Relaxed structures: amorphous SiO2/HfO2 with an oxide layer of 75% W and 25% Zr

Each slab has the added oxide between SiO2 below and HfO2 above. Learned potentials melted, quenched and relaxed it. DFT then relaxed only its middle, for up to 12 steps.

A slab (Hf24O118Si24W6Zr2), relaxed in r2SCAN:
174
Lattice="10.5 0 0 0 10.5 0 0 0 30" pbc="T T F"
O 3.003 5.303 5.061
O 2.218 7.992 5.094
O 0.328 6.162 5.294
O 0.389 10.054 5.331
O 3.007 0.001 5.624
O 3.948 2.685 5.615
Si 1.937 6.441 5.599
O 8.006 0.011 5.752
O 5.602 4.932 5.841
O 9.13 8.247 5.82
Si 4.059 4.326 5.907
Si 1.809 9.397 5.856
O 8.254 5.712 6.059
Si 9.46 9.825 6.115
Si 9.542 6.713 6.172
Si 3.913 1.186 6.333
O 5.473 0.71 6.489
Si 6.841 5.403 6.838
Si 6.946 0.243 6.995
O 2.064 6.485 7.224
O 3.537 4.511 7.387
O 1.465 8.93 7.419
O 9.767 10.467 7.605
O 6.519 6.773 7.662
O 10.076 6.903 7.699
O 3.166 1.264 7.779
O 7.665 1.368 7.947
O 7.048 4.171 7.894
O 6.835 9.361 7.865
Si 1.074 7.456 8.059
Si 9.141 1.09 8.621
O 5.455 2.089 8.595
Si 6.825 2.832 8.713
Si 6.793 7.977 8.72
O 1.491 4.055 8.841
O 10.055 2.446 8.857
Si 3.058 4.384 8.938
Si 3.987 1.61 9.152
O 0.991 7.227 9.634
O 5.486 8.298 9.623
O 3.492 5.734 9.713
O 8.051 7.668 9.656
O 4.024 0.168 9.84
O 3.545 3.037 9.75
Si 0.443 3.392 9.892
O 8.799 0.401 10.016
O 7.427 2.982 10.163
O 10.217 4.765 10.368
Si 4.497 9.248 10.511
O 3.195 8.296 10.671
Si 0.403 6.185 10.798
Si 3.166 6.689 11.034
O 1.018 2.507 11.108
O 5.741 4.642 11.309
Si 8.312 7.589 11.287
O 5.441 1.969 11.49
Si 6.469 3.222 11.511
O 1.792 6.02 11.608
O 9.712 6.88 11.582
Si 8.801 0.11 11.651
O 8.515 9.056 11.847
O 5.323 9.765 11.798
O 7.063 6.829 11.937
O 4.377 6.612 12.083
O 10.186 0.595 12.272
O 7.495 0.777 12.31
Si 5.797 5.922 12.328
Si 5.87 0.669 12.429
Si 0.502 1.989 12.644
O 7.309 3.409 12.825
O 9.859 3.092 12.947
O 2.308 7.873 13.492
O 1.612 1.754 13.774
O 5.311 0.963 13.868
O 5.854 5.611 13.918
W 8.543 3.706 14.23
O 8.988 5.335 14.271
O 3.307 4.758 14.852
O 6.345 9.071 14.927
W 2.351 8.626 15.026
O 0.663 9.439 15.04
O 3.49 10.109 15.061
W 4.624 5.713 15.344
O 9.567 2.676 15.393
O 7.156 3.651 15.483
O 4.045 7.378 15.483
W 5.565 10.453 15.561
Zr 2.478 1.596 15.756
O 6.919 1.064 16.065
O 4.418 2.103 16.264
O 1.347 3.119 16.442
O 9.455 7.475 16.523
O 1.722 7.71 16.462
W 10.452 8.819 16.775
O 5.173 5.041 16.93
Zr 6.198 2.746 17.017
O 1.701 0.387 17.087
W 10.111 3.213 17.134
O 9.286 4.773 17.229
O 5.069 10.031 17.216
O 9.205 10.064 17.171
O 8.904 2.137 17.892
O 0.55 8.747 18.533
O 6.793 3.997 18.7
O 6.614 1.46 18.782
O 0.489 3.532 18.803
Hf 8.495 0.211 19.002
O 3.466 4.003 18.985
O 3.408 6.48 19.037
O 6.922 6.551 19.014
O 3.448 9.225 19.006
O 6.907 9.428 19.023
O 3.486 1.275 19.067
Hf 8.573 5.37 19.205
O 10.472 6.181 19.155
Hf 1.842 10.49 19.195
Hf 5.123 5.302 19.274
Hf 5.102 10.407 19.291
O 10.47 0.817 19.353
Hf 1.799 5.166 19.453
O 8.912 9.061 20.315
O 8.751 3.813 20.441
Hf 10.49 2.465 20.541
Hf 3.476 2.648 20.538
Hf 6.899 2.69 20.478
Hf 0.023 7.844 20.457
Hf 3.44 7.905 20.519
Hf 7.003 7.99 20.477
O 5.246 3.864 20.746
O 5.203 9.024 20.801
O 1.645 9.055 20.755
O 8.525 1.321 20.867
O 1.702 3.813 20.906
O 5.2 6.527 20.93
O 8.665 6.573 20.935
O 1.78 1.302 20.963
O 5.252 1.297 20.968
O 1.75 6.517 20.988
O 3.456 2.438 22.637
O 6.953 2.439 22.634
O 10.454 2.441 22.634
O 3.457 7.686 22.621
O 6.96 7.69 22.62
O 10.463 7.687 22.618
O 3.46 5.157 22.82
O 6.958 5.16 22.813
O 10.459 5.159 22.818
O 3.458 10.411 22.825
O 6.957 10.413 22.829
O 10.46 10.413 22.822
Hf 1.708 1.027 23.116
Hf 5.207 1.028 23.121
Hf 8.709 1.028 23.118
Hf 1.71 6.274 23.101
Hf 5.209 6.276 23.099
Hf 8.709 6.277 23.099
Hf 3.459 3.692 24.219
Hf 6.958 3.695 24.214
Hf 10.456 3.693 24.216
Hf 3.458 8.935 24.209
Hf 6.959 8.937 24.21
Hf 10.46 8.936 24.206
O 1.704 2.394 24.591
O 5.21 2.397 24.594
O 8.706 2.399 24.59
O 1.708 4.837 24.634
O 5.21 4.841 24.635
O 8.705 4.843 24.633
O 1.708 7.638 24.577
O 5.212 7.643 24.572
O 8.711 7.644 24.572
O 1.708 10.08 24.638
O 5.205 10.084 24.643
O 8.711 10.085 24.639

A slab (Hf24O118Si24W6Zr2), relaxed in r2SCAN:
174
Lattice="10.5 0 0 0 10.5 0 0 0 30" pbc="T T F"
O 5.545 3.432 5.131
O 0.218 3.483 5.126
O 7.656 1.917 5.2
O 2.867 2.865 5.164
O 0.972 0.906 5.263
O 0.403 8.743 5.32
O 8.999 10.304 5.319
O 10.279 6.094 5.437
O 8.203 4.44 5.535
Si 1.363 2.436 5.653
Si 7.058 3.302 5.748
O 2.228 7.192 5.849
Si 0.024 10.211 5.841
Si 9.795 4.607 5.887
Si 4.264 2.882 6.01
Si 7.805 0.562 6.064
Si 0.621 7.326 6.06
O 6.435 10.212 6.06
O 4.045 9.175 6.31
O 4.459 1.349 6.539
Si 5.028 10.358 6.843
Si 3.308 7.849 6.858
O 4.31 6.599 7.148
O 1.403 2.57 7.275
O 6.815 3.069 7.319
O 4.238 3.925 7.268
O 10.083 4.404 7.498
O 0.079 10.281 7.478
O 8.265 0.832 7.609
O 0.199 7.421 7.644
O 2.075 5.135 7.679
Si 3.682 5.298 7.901
Si 1.043 3.939 8.074
O 2.537 8.238 8.247
O 5.268 10.115 8.422
Si 9.358 0.05 8.531
Si 6.472 3.215 8.852
Si 1.137 7.767 8.92
O 8.662 9.136 8.944
O 6.517 4.798 9.188
O 5.073 2.54 9.337
O 3.928 5.602 9.476
O 1.212 3.589 9.619
O 9.849 0.878 9.833
O 7.607 2.509 9.764
O 1.241 6.471 9.905
O 7.799 6.852 10.017
O 0.649 8.9 9.987
Si 5.198 9.662 9.97
O 4.465 8.225 10.088
Si 7.978 8.449 10.236
Si 6.99 5.55 10.541
Si 4.342 6.699 10.616
O 6.673 9.342 10.568
O 4.515 0.397 10.792
Si 4.668 2.031 10.832
Si 1.732 3.359 11.132
O 3.268 2.783 11.229
O 5.695 6.155 11.31
Si 10.07 1.194 11.424
Si 7.511 2.784 11.366
O 7.718 4.428 11.494
Si 1.631 6.355 11.487
O 8.955 8.524 11.516
Si 0.045 8.813 11.514
O 0.729 2.263 11.737
O 3.179 6.735 11.722
O 5.958 2.418 11.789
O 1.492 4.788 11.906
O 8.664 1.827 12
O 0.115 10.314 12.132
O 0.761 7.531 12.25
O 5.545 8.203 13.989
O 8.766 3.798 14.161
O 2.921 6.946 14.55
O 3.281 9.7 14.556
O 8.193 6.449 14.684
O 5.388 4.076 14.953
O 8.811 9.342 14.984
W 4.052 8.288 15.077
Hf 7.159 8.069 15.246
O 0.441 2.302 15.273
O 5.87 1.461 15.37
W 8.963 4.938 15.383
O 0.243 5.425 15.452
O 5.682 6.725 16.076
Hf 1.875 6.391 16.208
O 5.632 9.349 16.236
W 5.383 4.937 16.407
O 0.406 7.942 16.354
O 0.513 0.084 16.478
W 9.774 9.281 16.531
O 7.438 4.755 16.622
O 3.392 5.01 16.62
W 5.351 0.631 16.746
W 10.296 1.984 16.803
O 3.224 7.937 16.827
O 3.627 0.996 16.942
O 8.748 0.865 16.97
O 9.537 3.732 16.959
O 8.2 8.099 17.021
O 5.313 3.962 17.965
O 6.221 1.467 18.165
O 1.063 2.088 18.158
O 1.769 6.186 18.32
O 9.602 9.478 18.579
Zr 3.216 4.521 18.744
Zr 8.28 4.485 18.719
O 9.544 6.102 18.678
O 1.758 9.532 18.724
O 4.313 9.637 18.736
O 7.034 6.14 18.755
O 4.313 6.25 18.854
O 7.045 9.491 18.852
Hf 2.909 0.704 18.977
O 9.062 2.519 19.014
Hf 3.053 7.923 18.968
Hf 8.127 0.678 19.064
O 3.628 2.574 19.076
Hf 8.151 7.777 19.107
O 1.491 4.212 19.969
Hf 5.433 2.549 20.146
Hf 0.238 2.557 20.217
O 6.819 4.07 20.163
Hf 0.415 6.01 20.152
Hf 0.419 9.517 20.248
Hf 5.706 5.999 20.279
Hf 5.618 9.571 20.305
O 1.458 0.894 20.439
O 1.54 7.711 20.408
O 6.74 0.947 20.529
O 9.469 0.637 20.649
O 6.746 7.78 20.612
O 4.202 0.746 20.68
O 4.294 4.39 20.666
O 9.545 4.391 20.651
O 9.515 7.847 20.663
O 4.219 7.93 20.702
O 0.135 2.566 22.343
O 5.384 2.565 22.341
O 0.137 6.067 22.344
O 5.387 6.068 22.343
O 0.136 9.566 22.342
O 5.386 9.566 22.343
O 2.857 2.564 22.537
O 8.108 2.564 22.536
O 2.857 6.062 22.538
O 8.109 6.063 22.538
O 2.858 9.562 22.538
O 8.108 9.563 22.538
Hf 3.971 0.813 22.825
Hf 9.222 0.813 22.825
Hf 3.971 4.313 22.826
Hf 9.223 4.313 22.826
Hf 3.973 7.813 22.827
Hf 9.222 7.814 22.826
Hf 1.386 2.562 23.926
Hf 6.635 2.562 23.926
Hf 1.386 6.061 23.929
Hf 6.636 6.061 23.928
Hf 1.386 9.56 23.928
Hf 6.636 9.561 23.927
O 0.09 0.815 24.3
O 2.531 0.811 24.349
O 5.339 0.817 24.299
O 7.781 0.811 24.349
O 0.09 4.316 24.3
O 5.34 4.316 24.298
O 0.089 7.817 24.302
O 5.339 7.816 24.302
O 2.532 4.312 24.352
O 7.782 4.311 24.351
O 2.531 7.809 24.351
O 7.781 7.811 24.35

A slab (Hf24O118Si24W6Zr2), relaxed in r2SCAN:
174
Lattice="10.5 0 0 0 10.5 0 0 0 30" pbc="T T F"
O 1.528 5.65 5.101
O 10.086 7.745 5.2
O 4.692 8.739 5.242
O 2.846 0.21 5.35
O 2.357 2.89 5.302
O 7.409 8.107 5.289
O 0.362 1.265 5.376
O 3.949 4.829 5.726
O 2.122 8.178 5.721
Si 0.961 7.053 5.782
O 8.904 10.155 5.77
Si 1.901 1.433 5.864
Si 2.369 4.428 5.856
Si 8.849 8.543 5.922
Si 3.306 9.261 5.948
O 8.444 2.309 6.002
O 6.804 4.389 6.015
Si 5.981 8.136 6.052
Si 9.491 1.085 6.222
Si 5.364 5.053 6.496
O 5.612 6.641 6.535
Si 8.04 3.655 6.825
O 9.398 4.539 7.077
O 1.598 4.3 7.311
O 0.579 6.617 7.3
O 6.166 9.104 7.36
O 1.927 1.31 7.497
O 8.875 8.168 7.496
O 3.611 9.394 7.548
O 9.86 1.13 7.809
Si 0.256 5.11 7.815
O 5.057 4.369 7.927
O 7.438 3.297 8.302
Si 4.966 9.235 8.439
Si 0.757 1.27 8.614
Si 6.188 4.133 9.059
O 4.739 7.743 9.063
Si 8.537 8.547 9.055
O 0.636 2.605 9.407
O 8.55 10.14 9.424
O 5.248 10.433 9.435
O 0.451 5.065 9.455
O 1.179 0.029 9.616
O 6.466 5.624 9.683
O 7.144 8.05 9.717
Si 5.877 7.1 10.017
O 9.621 7.816 10.04
O 5.489 3.367 10.266
Si 1.182 3.83 10.257
O 2.813 3.76 10.314
Si 8.396 0.292 10.923
Si 5.459 0.505 10.936
O 6.977 1.055 11.053
Si 4.109 3.121 11.091
Si 1.666 10.097 11.119
O 4.21 1.499 11.196
O 3.097 9.299 11.185
O 9.518 1.379 11.306
O 5.143 7.32 11.472
Si 9.732 8.347 11.569
O 0.589 3.504 11.736
O 0.688 8.973 11.751
O 8.604 9.482 11.896
O 1.506 0.956 12.023
O 5.433 9.833 12.043
Si 4.34 8.648 12.05
Si 0.223 1.964 12.241
O 4.123 3.699 12.575
O 9.542 7.143 12.686
O 3.89 8.379 13.562
O 10.291 2.132 13.771
O 1.845 3.973 14.422
Zr 3.765 4.066 14.462
W 9.8 7.344 14.532
O 6.021 3.861 14.625
O 4.131 5.971 14.556
O 0.054 8.847 14.627
O 8.701 4.866 14.711
Si 3.996 7.521 14.922
Zr 0.009 3.707 14.989
O 0.487 6.203 15.271
O 8.299 7.573 15.508
W 7.365 4.068 15.7
O 2.59 7.784 15.724
O 8.401 2.552 15.808
O 5.225 7.929 15.896
O 3.937 2.66 16.066
O 6.113 0.964 16.251
O 0.174 3.562 16.905
O 7.176 5.499 16.888
Hf 6.857 7.704 16.918
O 2.774 5.307 17.022
W 1.837 6.761 17.107
O 9.719 0.328 17.168
W 4.834 1.68 17.268
O 6.464 3.212 17.348
Hf 7.911 1.31 17.427
O 0.591 8.681 17.41
O 7.341 9.519 17.51
O 3.751 0.333 17.739
O 0.261 6.175 17.807
O 2.721 7.56 18.506
W 10.372 9.792 18.541
O 8.629 2.955 18.649
Hf 10.472 4.274 18.704
O 6.142 1.044 18.808
O 1.299 0.494 18.946
O 4.464 2.824 18.884
O 6.772 7.061 18.856
O 1.989 3.087 19
Hf 6.942 4.645 18.976
O 4.866 5.294 19.123
O 8.657 0.51 19.298
O 8.774 5.368 19.305
O 5.088 9.005 19.325
O 9.084 8.598 19.402
Hf 3.094 9.589 19.414
O 1.72 5.294 19.604
Hf 7.027 9.645 19.552
W 3.328 4.317 19.673
O 1.119 8.856 19.973
O 6.825 3.186 20.503
O 10.417 3.182 20.532
Hf 5.238 7.232 20.538
Hf 1.501 1.812 20.576
Hf 5.304 1.89 20.59
Hf 8.716 2.039 20.599
Hf 8.511 6.97 20.573
Hf 1.735 7.09 20.654
O 3.391 0.644 20.799
O 6.823 5.774 21.032
O 3.429 8.29 20.957
O 6.845 0.605 21.126
O 10.374 0.737 21.148
O 3.48 3.254 21.115
O 3.51 5.8 21.067
O 10.383 6.337 21.122
O 6.937 8.334 21.081
O 1.649 1.795 22.731
O 5.15 1.794 22.733
O 8.652 1.797 22.732
O 1.652 7.043 22.73
O 5.151 7.044 22.727
O 8.65 7.046 22.73
O 1.654 4.518 22.926
O 5.153 4.517 22.927
O 8.652 4.519 22.925
O 1.657 9.769 22.928
O 5.153 9.767 22.928
O 8.652 9.769 22.927
Hf 3.405 0.383 23.218
Hf 6.903 0.383 23.217
Hf 10.405 0.382 23.215
Hf 3.403 5.632 23.214
Hf 6.903 5.633 23.213
Hf 10.403 5.633 23.212
Hf 1.653 3.046 24.315
Hf 5.153 3.047 24.317
Hf 8.653 3.047 24.315
Hf 1.654 8.296 24.314
Hf 5.152 8.295 24.314
Hf 8.652 8.297 24.314
O 3.401 1.754 24.687
O 6.903 1.754 24.687
O 10.403 1.75 24.687
O 3.403 4.195 24.744
O 6.903 4.195 24.741
O 10.403 4.192 24.738
O 3.405 7.004 24.684
O 6.901 7.003 24.684
O 10.402 7.001 24.685
O 3.403 9.444 24.746
O 6.903 9.444 24.743
O 10.403 9.441 24.738

A slab (Hf24O118Si24W6Zr2), relaxed in r2SCAN:
174
Lattice="10.5 0 0 0 10.5 0 0 0 30" pbc="T T F"
O 2.196 9.582 5.024
O 3.457 1.497 5.163
O 4.907 9.695 5.182
O 2.229 6.995 5.309
O 3.56 4.339 5.406
O 10.252 8.343 5.539
Si 3.481 10.419 5.594
Si 1.383 8.343 5.743
O 7.583 8.795 5.794
Si 3.714 2.834 6.093
Si 2.72 5.62 6.073
O 10.402 2.577 6.304
Si 6.082 9.27 6.259
O 9.355 0.16 6.379
O 1.267 4.969 6.394
Si 9.071 9.065 6.45
O 5.261 2.635 6.613
O 6.335 0.138 7.074
Si 0.986 3.529 7.068
O 5.471 8.047 7.123
Si 9.438 1.567 7.16
O 2.467 2.821 7.19
O 3.37 10.364 7.235
O 7.912 2.169 7.313
O 3.667 6.087 7.319
O 1.453 8.596 7.349
Si 6.341 1.71 7.429
O 9.073 8.654 8.039
Si 4.519 7.212 8.132
Si 2.511 9.425 8.252
O 0.241 3.894 8.441
O 10.253 1.353 8.554
O 9.43 6.233 8.779
O 3.45 8.221 8.843
O 5.873 1.888 8.97
O 5.594 6.383 8.982
Si 10.412 5.09 9.428
Si 9.278 7.739 9.351
O 2.132 10.406 9.53
O 1.313 5.785 9.936
Si 9.543 1.136 10.073
O 8.136 1.936 10.172
Si 6.628 1.34 10.286
O 7.97 7.949 10.28
O 0.094 7.982 10.313
O 6.613 10.229 10.297
O 3.621 2.058 10.526
Si 5.597 6.084 10.541
O 9.152 10.158 10.634
O 9.728 4.422 10.725
O 4.51 4.84 10.727
Si 2.861 0.669 10.788
Si 1.053 6.915 11.091
Si 7.762 9.356 11.08
O 0.072 1.699 11.151
O 6.979 5.599 11.172
O 5 7.438 11.182
O 3.781 9.948 11.471
O 5.892 1.86 11.635
O 2.381 7.668 11.586
W 4.655 3.315 11.754
Si 3.831 8.303 11.833
O 2.11 1.023 12.256
Si 10.081 4.664 12.293
O 0.345 6.122 12.334
Si 0.684 1.868 12.638
O 7.345 9.167 12.601
Si 7.156 5.227 12.784
O 3.4 3.341 12.879
O 0.547 3.477 12.863
O 5.948 4.099 12.871
O 8.653 4.672 13.046
O 4.252 8.494 13.366
O 6.845 6.544 13.607
Zr 3.552 0 13.792
O 0.2 1.115 13.961
Zr 6.293 8.343 14.229
O 1.939 9.753 14.479
O 5.394 10.329 14.656
O 7.58 1.533 14.844
O 3.45 1.726 14.818
Si 0.701 0.093 15.183
O 5.087 7.411 15.654
O 7.362 9.221 15.75
O 10.014 9.684 15.717
W 6.668 0.608 15.928
O 7.222 4.959 15.885
O 4.473 4.089 16.248
O 1.384 0.872 16.416
W 3.528 2.69 16.385
O 1.892 3.611 16.519
O 5.397 1.694 16.553
O 9.713 4.641 16.877
O 8.908 7.181 17.088
O 2.815 7.959 17.142
W 7.717 5.77 17.304
Hf 8.924 9.152 17.316
W 4.593 7.782 17.362
O 7.835 0.571 17.478
O 5.181 9.393 17.498
W 0.668 4.373 17.777
O 6.275 6.738 17.847
O 1.425 5.968 17.981
O 3.394 1.901 18.071
Hf 1.602 0.673 18.408
O 0.031 9.784 18.493
O 0.653 2.56 18.555
O 7.793 4.726 18.754
O 7.696 9.013 19.114
O 2.801 9.681 19.067
O 4.025 7.105 19.189
Hf 2.037 7.678 19.157
O 3.833 4.223 19.299
Hf 7.4 0.669 19.495
O 10.435 4.598 19.534
O 6.812 2.596 19.667
O 5.462 0.407 19.811
Hf 4.712 2.449 19.782
O 0.135 7.646 19.982
O 1.069 0.847 20.381
O 9.095 0.875 20.487
Hf 0.094 2.611 20.596
Hf 7.237 4.469 20.734
Hf 3.999 5.466 20.738
O 5.963 6.118 20.663
O 2.1 6.261 20.72
Hf 7.153 7.823 20.723
Hf 10.453 9.661 20.732
O 3.477 1.471 20.859
O 8.519 6.216 20.937
Hf 3.804 10.061 20.85
Hf 0.064 5.876 21.066
O 5.394 8.748 21.334
O 1.931 8.974 21.3
O 1.532 3.63 21.402
O 8.944 3.578 21.394
O 5.293 3.74 21.352
O 8.762 8.824 21.45
O 0.095 4.926 22.997
O 3.594 4.925 22.998
O 7.096 4.927 22.997
O 0.095 10.175 22.979
O 3.591 10.174 22.978
O 7.094 10.174 22.98
O 0.096 2.404 23.188
O 3.599 2.401 23.187
O 7.098 2.403 23.189
O 0.095 7.648 23.18
O 3.596 7.649 23.181
O 7.096 7.648 23.18
Hf 1.848 3.517 23.483
Hf 5.347 3.517 23.484
Hf 8.847 3.519 23.483
Hf 1.846 8.766 23.463
Hf 5.346 8.765 23.463
Hf 8.846 8.764 23.463
Hf 0.097 0.928 24.566
Hf 3.597 0.927 24.566
Hf 7.098 0.928 24.567
Hf 0.096 6.184 24.576
Hf 3.595 6.186 24.577
Hf 7.095 6.185 24.578
O 1.847 10.14 24.931
O 5.345 10.14 24.93
O 8.849 10.138 24.931
O 1.847 2.079 25.003
O 5.349 2.078 25.005
O 8.847 2.077 25.005
O 1.844 4.893 24.952
O 5.346 4.893 24.951
O 8.845 4.893 24.952
O 1.845 7.335 24.996
O 5.346 7.335 24.998
O 8.845 7.334 24.998

A slab (Hf24O118Si24W6Zr2), relaxed in r2SCAN:
174
Lattice="10.5 0 0 0 10.5 0 0 0 30" pbc="T T F"
O 2.8 1.732 5.032
O 3.78 4.45 5.125
O 2.109 9.531 5.264
O 5.702 6.305 5.38
O 2.849 6.98 5.457
Si 3.501 2.99 5.814
Si 4.111 5.93 5.776
O 8.087 7.658 5.85
Si 2.239 0.499 5.963
Si 1.842 8.138 6.106
O 0.204 7.961 6.162
O 4.866 2.257 6.304
O 8.111 5.045 6.253
Si 7.133 6.383 6.252
O 0.777 1.049 6.389
O 9.102 10.183 6.368
Si 9.228 8.556 6.62
O 8.94 2.442 6.677
Si 9.775 1.052 6.977
O 2.535 3.349 7.079
O 3.264 0.193 7.244
Si 8.142 3.76 7.278
O 4.159 5.885 7.4
O 6.579 3.515 7.556
O 2.259 8.384 7.675
Si 5.511 2.351 7.779
O 6.653 6.576 7.794
O 4.837 8.443 7.808
Si 3.508 9.333 8.138
Si 5.133 6.892 8.243
O 8.918 8.432 8.21
O 6.283 1.079 8.424
O 9.939 0.973 8.597
Si 2.794 3.078 8.648
O 4.367 2.756 8.847
O 8.663 4.085 8.789
O 1.756 2.042 9.283
O 2.583 4.569 9.313
O 3.567 9.685 9.688
O 4.981 6.685 9.825
Si 8.5 8.56 9.768
Si 6.808 0.805 9.949
Si 0.432 1.294 9.852
O 7.844 10.048 10.012
Si 7.85 3.8 10.183
O 7.441 7.423 10.174
O 6.605 4.806 10.314
O 7.419 2.25 10.365
O 0.916 10.482 10.637
Si 2.152 5.225 10.707
Si 6.346 6.356 10.67
O 9.768 8.237 10.72
O 1.453 6.7 10.751
O 5.536 0.47 10.901
O 10.179 2.139 11.015
Si 4.282 9.971 11.112
O 1.002 4.261 11.237
O 8.816 4.264 11.388
Si 0.364 7.525 11.665
Si 10.197 3.557 11.777
O 3.386 5.162 11.78
O 4.794 8.617 11.801
O 3.128 0.055 12.069
Si 1.52 10.252 12.14
O 6.222 6.538 12.269
O 1.179 8.686 12.46
O 10.109 6.524 12.76
Si 5.278 7.645 12.987
O 0.984 0.75 13.268
O 8.309 1.71 13.328
O 10.345 3.857 13.402
O 2.659 3.361 13.544
O 4.09 6.779 13.646
W 3.168 5.107 13.68
Si 10.449 5.439 13.932
O 1.577 5.805 14.084
O 6.029 8.53 14.115
Zr 1.441 2.08 14.707
W 8.302 1.396 14.994
O 6.597 0.52 15.092
O 8.968 9.949 15.174
O 3.959 4.771 15.265
O 10.01 1.866 15.446
O 9.873 5.468 15.407
O 7.533 3.006 15.747
O 3.919 8.936 15.658
W 5.689 9.5 15.715
O 2.578 1.138 15.909
O 6.359 5.51 15.966
O 1.457 3.628 16.206
O 0.836 9.811 16.621
O 6.655 8.622 16.797
W 9.557 9.841 16.895
W 6.827 4.214 16.955
Hf 2.908 9.973 17.026
O 4.926 0.23 17.085
Hf 3.13 4.372 17.091
O 8.479 0.805 17.241
Zr 10.464 4.682 17.246
O 5.082 3.402 17.256
O 1.699 5.794 17.39
O 8.443 4.967 17.62
O 4.572 6.959 17.62
O 9.118 8.335 17.675
O 10.273 2.865 18.5
O 2.814 2.962 18.526
O 2.455 8.62 18.483
Hf 5.145 1.702 18.593
O 7.025 2.85 18.57
O 6.412 5.311 18.787
O 3.154 0.534 18.914
O 10.301 6.146 18.909
O 10.244 0.212 18.953
O 3.502 5.29 18.989
O 6.711 0.49 19.189
Hf 8.343 6.589 19.193
Hf 8.563 1.646 19.279
Hf 1.361 1.764 19.305
W 4.99 6.612 19.256
Hf 1.742 6.72 19.3
O 6.421 7.801 19.525
O 4.962 2.804 20.293
O 3.868 7.62 20.281
O 8.667 8.244 20.333
Hf 3.032 9.503 20.39
Hf 6.753 3.997 20.542
Hf 6.82 9.534 20.54
Hf 3.19 3.999 20.595
O 1.24 8.18 20.625
Hf 10.226 9.436 20.611
O 8.266 2.802 20.799
O 8.112 5.569 20.823
O 1.438 0.233 20.922
O 1.661 2.787 20.853
O 1.832 5.535 20.893
O 4.914 10.213 20.91
O 8.508 0.208 20.968
O 5.04 5.383 20.969
O 3.213 4.262 22.639
O 6.713 4.261 22.64
O 10.212 4.263 22.642
O 3.213 9.51 22.639
O 6.712 9.511 22.64
O 10.211 9.512 22.638
O 3.213 1.538 22.835
O 6.713 1.539 22.837
O 10.213 1.539 22.836
O 3.213 6.789 22.837
O 6.714 6.788 22.836
O 10.214 6.79 22.833
Hf 1.462 0.426 23.121
Hf 4.963 0.425 23.123
Hf 8.462 0.427 23.123
Hf 1.462 5.676 23.124
Hf 4.963 5.676 23.124
Hf 8.463 5.675 23.124
Hf 3.213 3.012 24.222
Hf 6.713 3.013 24.224
Hf 10.213 3.012 24.224
Hf 3.213 8.262 24.224
Hf 6.714 8.261 24.223
Hf 10.213 8.261 24.222
O 1.462 1.865 24.647
O 4.963 1.866 24.648
O 8.463 1.867 24.649
O 1.466 4.306 24.596
O 4.959 4.306 24.597
O 8.46 4.308 24.598
O 1.462 7.115 24.649
O 4.964 7.116 24.648
O 8.465 7.115 24.649
O 1.461 9.556 24.595
O 4.962 9.556 24.597
O 8.462 9.556 24.596
